Relaxed crystal structures

Sr2CaP2 (Cmc21), relaxed in r2SCAN+rVV10:
{"group": "Cmc2_1", "cell": {"a": 4.486, "b": 17.127, "c": 7.728}, "sites": [["Sr", "4a", 0, 0.0437, 0], ["Sr", "4a", 0, 0.2035, 0.3421], ["Ca", "4a", 0, 0.4033, 0.1475], ["P", "4a", 0, 0.1792, 0.7449], ["P", "4a", 0, 0.441, 0.7905]]}

MgZn2P2 (P42/nmc), relaxed in r2SCAN+rVV10:
{"group": "P4_2/nmc", "origin": 1, "cell": {"a": 8.151, "c": 11.513}, "sites": [["Mg", "8g", 0, 0.2272, 0.1114], ["Zn", "8g", 0, 0.2714, 0.3799], ["Zn", "8g", 0, 0.2474, 0.6394], ["P", "4c", 0, 0, 0.2566], ["P", "4d", 0, 0.5, 0.2458], ["P", "8f", 0.2611, 0.2611, 0]]}
